Relaxed surfaces of LaPbPd2 (Fm-3m)

Miller indices refer to the conventional cell with roughly a = 7.0 Å. A slab's termination, or an adsorbate's site, needn't be the most stable one. Unless it was free, the lattice is the bulk crystal's, which may come from another functional.

A (110) slab (6 La, 6 Pb and 12 Pd atoms), relaxed in r2SCAN with the first 8 atoms held:
24
Lattice="4.995 0 0 0 7.064 0 0 0 28.1274" pbc="T T F"
La 0 0 12.815
Pd 2.497 1.766 12.815
Pb 0 3.532 12.815
Pd 2.497 5.298 12.815
Pb 2.497 0 15.312
Pd 0 1.766 15.312
La 2.497 3.532 15.312
Pd 0 5.298 15.312
La 0 0 7.46
Pb 0 3.532 7.787
Pd 2.497 1.969 8.06
Pd 2.497 5.095 8.06
Pd 0 1.461 9.804
Pd 0 5.603 9.804
Pb 2.497 0 10.221
La 2.497 3.532 10.425
La 0 0 17.703
Pb 0 3.532 17.906
Pd 2.497 2.071 18.323
Pd 2.497 4.993 18.323
Pd 0 1.563 20.068
Pd 0 5.501 20.068
Pb 2.497 0 20.34
La 2.497 3.532 20.668

A (111) slab (8 La, 8 Pb and 16 Pd atoms), relaxed in r2SCAN with the first 14 atoms held:
32
Lattice="4.995 0 0 0 8.6515 0 0 0 31.9535" pbc="T T F"
Pd 0 0 12.918
Pd 2.497 4.326 12.918
La 0 2.884 13.938
La 2.497 7.21 13.938
Pd 2.497 1.442 14.957
Pd 0 5.768 14.957
Pb 0 0 15.977
Pb 2.497 4.326 15.977
Pd 0 2.884 16.996
Pd 2.497 7.21 16.996
La 2.497 1.442 18.016
La 0 5.768 18.016
Pd 0 0 19.036
Pd 2.497 4.326 19.036
Pb 0 2.67 8.04
Pd 2.497 1.571 9.146
Pd 0 5.256 9.202
La 0 8.259 9.494
La 2.497 4.27 9.924
Pd 0 2.062 10.825
Pd 2.497 7.271 10.94
Pb 2.497 1.378 11.958
Pb 0 5.815 11.973
Pb 0 2.948 19.995
Pb 2.497 7.162 19.98
Pd 0 5.706 21.013
Pd 2.497 2.264 21.128
La 0 0.055 22.03
La 2.497 4.718 22.459
Pd 0 2.755 22.807
Pd 2.497 7.721 22.751
Pb 2.497 1.656 23.913

A (331) slab (14 La, 14 Pb and 28 Pd atoms), relaxed in r2SCAN with the first 22 atoms held:
56
Lattice="9.9899 0 0 2.4975 10.8863 0 0 0 26.9841" pbc="T T F"
Pd 2.497 9.74 11.466
Pd 7.492 9.74 11.466
La 4.995 8.021 11.871
La 9.99 8.021 11.871
Pd 2.497 6.303 12.277
Pd 7.492 6.303 12.277
Pb 4.995 4.584 12.682
Pb 9.99 4.584 12.682
Pd 2.497 2.865 13.087
Pd 7.492 2.865 13.087
La 4.995 1.146 13.492
La 9.99 1.146 13.492
Pd 4.995 10.313 13.897
Pd 9.99 10.313 13.897
Pb 2.497 8.594 14.302
Pb 7.492 8.594 14.302
Pd 4.995 6.876 14.707
Pd 9.99 6.876 14.707
La 2.497 5.157 15.113
La 7.492 5.157 15.113
Pd 4.995 3.438 15.518
Pd 9.99 3.438 15.518
La 11.837 10.744 8.09
Pb 4.934 2.972 8.159
La 6.917 10.392 8.408
Pd 2.483 1.598 8.576
Pd 6.727 0.907 8.671
Pd 9.709 8.987 9.204
Pd 4.128 9.817 9.246
Pb 2.427 7.572 9.4
Pb 7.493 7.161 9.53
La 8.013 3.705 9.939
Pd 5.589 5.165 10.001
Pd 10.092 5.986 10.014
Pd 10.145 1.445 10.163
La 2.455 4.005 10.199
Pd 5.505 2.429 10.91
Pb 7.579 0.492 11.222
Pb 2.727 0.634 11.218
Pb 2.268 1.657 15.766
Pb 7.406 1.8 15.762
Pd 11.978 10.749 16.075
Pd 4.84 0.847 16.821
La 5.037 9.173 16.785
Pd 7.39 7.192 16.97
Pd 1.903 8.013 16.983
La 9.47 9.473 17.045
Pb 9.989 6.017 17.454
Pb 5.065 5.606 17.584
Pd 3.364 3.361 17.738
Pd 7.774 4.191 17.78
Pd 8.258 1.385 18.313
Pd 2.512 0.694 18.408
La 10.566 2.786 18.576
Pb 2.558 10.206 18.825
La 5.645 2.434 18.895

A (210) slab (14 La, 14 Pb and 28 Pd atoms), relaxed in r2SCAN with the first 20 atoms held:
56
Lattice="7.064 0 0 0 15.7955 0 0 0 26.6968" pbc="T T F"
Pd 1.766 3.949 11.769
Pd 5.298 3.949 11.769
Pd 1.766 11.847 11.769
Pd 5.298 11.847 11.769
La 0 1.58 12.559
Pb 3.532 1.58 12.559
Pb 0 9.477 12.559
La 3.532 9.477 12.559
Pd 1.766 7.108 13.348
Pd 5.298 7.108 13.348
Pd 1.766 15.006 13.348
Pd 5.298 15.006 13.348
Pb 0 4.739 14.138
La 3.532 4.739 14.138
La 0 12.636 14.138
Pb 3.532 12.636 14.138
Pd 1.766 2.369 14.928
Pd 5.298 2.369 14.928
Pd 1.766 10.267 14.928
Pd 5.298 10.267 14.928
La 0 15.02 7.52
Pb 3.532 15.355 7.637
Pd 1.974 13.285 8.951
Pd 5.09 13.285 8.951
Pd 2.073 4.934 9.203
Pd 4.991 4.934 9.203
La 3.532 2.59 9.347
Pb 0 3.037 9.261
La 0 10.966 9.283
Pd 1.402 0.445 9.511
Pd 5.662 0.445 9.511
Pb 3.532 10.986 9.458
Pd 1.804 8.894 10.388
Pd 5.26 8.894 10.388
La 0 6.32 10.812
Pb 3.532 6.528 10.952
Pb 0 14.073 10.986
La 3.532 14.37 11.098
La 3.532 15.641 15.599
Pb 0 0.143 15.71
Pb 3.532 7.688 15.745
La 0 7.896 15.885
Pd 1.804 5.322 16.308
Pd 5.26 5.322 16.308
Pb 3.532 3.23 17.239
Pd 1.402 13.771 17.186
Pd 5.662 13.771 17.186
La 0 3.25 17.414
Pb 0 11.179 17.435
La 3.532 11.626 17.35
Pd 2.073 9.282 17.494
Pd 4.991 9.282 17.494
Pd 1.974 0.931 17.746
Pd 5.09 0.931 17.746
Pb 3.532 14.656 19.06
La 0 14.991 19.176
